V10Mo (C2/m)

The starting structure is a guess, made by putting other elements into another crystal's structure, and relaxing or resizing it with learned potentials.

Our DFT code relaxed the cell in r2SCAN, with our DFT code's soft PAW datasets, plane waves to 500 eV, Gaussian smearing of 0.1 eV. That geometry also served for the hybrid HSE06 (our DFT code). A copy was also relaxed with PBEsol (our DFT code) and the machine-learned potential PET-MAD-S 1.6.

Computing times, on virtual CPUs of a shared AMD EPYC server
Method | k-points | One run
r2SCAN (our DFT code) | 8×8×6 | 2 min on 1 CPU
r2SCAN (VASP) | 8×8×6 | not given
PBEsol (our DFT code) | 8×8×6 | 95 s on 1 CPU
r2SCAN-L (VASP) | 8×8×6 | not given
r2SCAN+D3(BJ)-ATM (our DFT code) | 8×8×6 | 84 s on 2 CPUs
HSE06 (our DFT code) | 8×8×6 | 72 s on 12 CPUs
PET-MAD-S 1.6 | n/a | under 1 s on 1 CPU
PBEsol+DMFT (w2dynamics) | 8×6×8 | not given
One run is the wall time to compute the 11-atom cell from scratch, at fixed geometry with those k-points, plus any analysis of its bands, orbitals and charges, which differs between methods. DMFT's k-points and times are for primitive cells, which can have fewer atoms, and one run covers its bands and all the iterations of its loop.

HSE06 tends to make a metal's bands too wide and its moments too large, so a GGA is often nearer to measurement. The density of states is a broadened average over interpolated bands, and can be 20% or more from the value at the Fermi level itself.

{"space_group": "C2/m (No. 12)", "abc_angstrom": [12.403, 4.251, 6.498], "angles": [90, 120.24, 90], "sites": [["V", "4i", 0.0908, 0, 0.4532], ["V", "4i", 0.8159, 0, 0.0898], ["V", "4i", 0.2771, 0, 0.3718], ["V", "4i", 0.6369, 0, 0.1823], ["V", "4i", 0.453, 0, 0.2794], ["Mo", "2a", 0, 0, 0]]}

Property | r2SCAN | HSE06 | PBEsol | PET-MAD-S 1.6
Formation energy (eV/atom) | −0.034 | n/a | −0.032 | −0.043
Volume per atom (Å³) | 13.45 | n/a | 13.15 | 13.69
Bulk modulus (GPa) | n/a | n/a | 204 | 136
Density of states within 0.4 eV of E_F (states/eV per atom) | 1.44 | 1.14 | 1.47 | n/a
Shear modulus (GPa) | n/a | n/a | 41 | 34
Debye temperature from elasticity (K) | n/a | n/a | 349 | 318
Highest phonon at Γ (cm⁻¹) | n/a | n/a | 269 | 248

It has no band gap in r2SCAN, and the states at the Fermi level are mainly V d. It has none in HSE06 either. Dynamical mean-field theory (PBEsol+DMFT in w2dynamics; U = 3.2 eV and J = 0.53 eV on Mo d; U = 4.9 eV and J = 0.64 eV on V d) describes the paramagnet at 600 K. Such results depend on U and J. The paramagnet is a Fermi liquid. It has a mass enhancement of 1.3 and no large unscreened d moment.

At 0 K, PBEsol finds no imaginary vibration at the zone centre.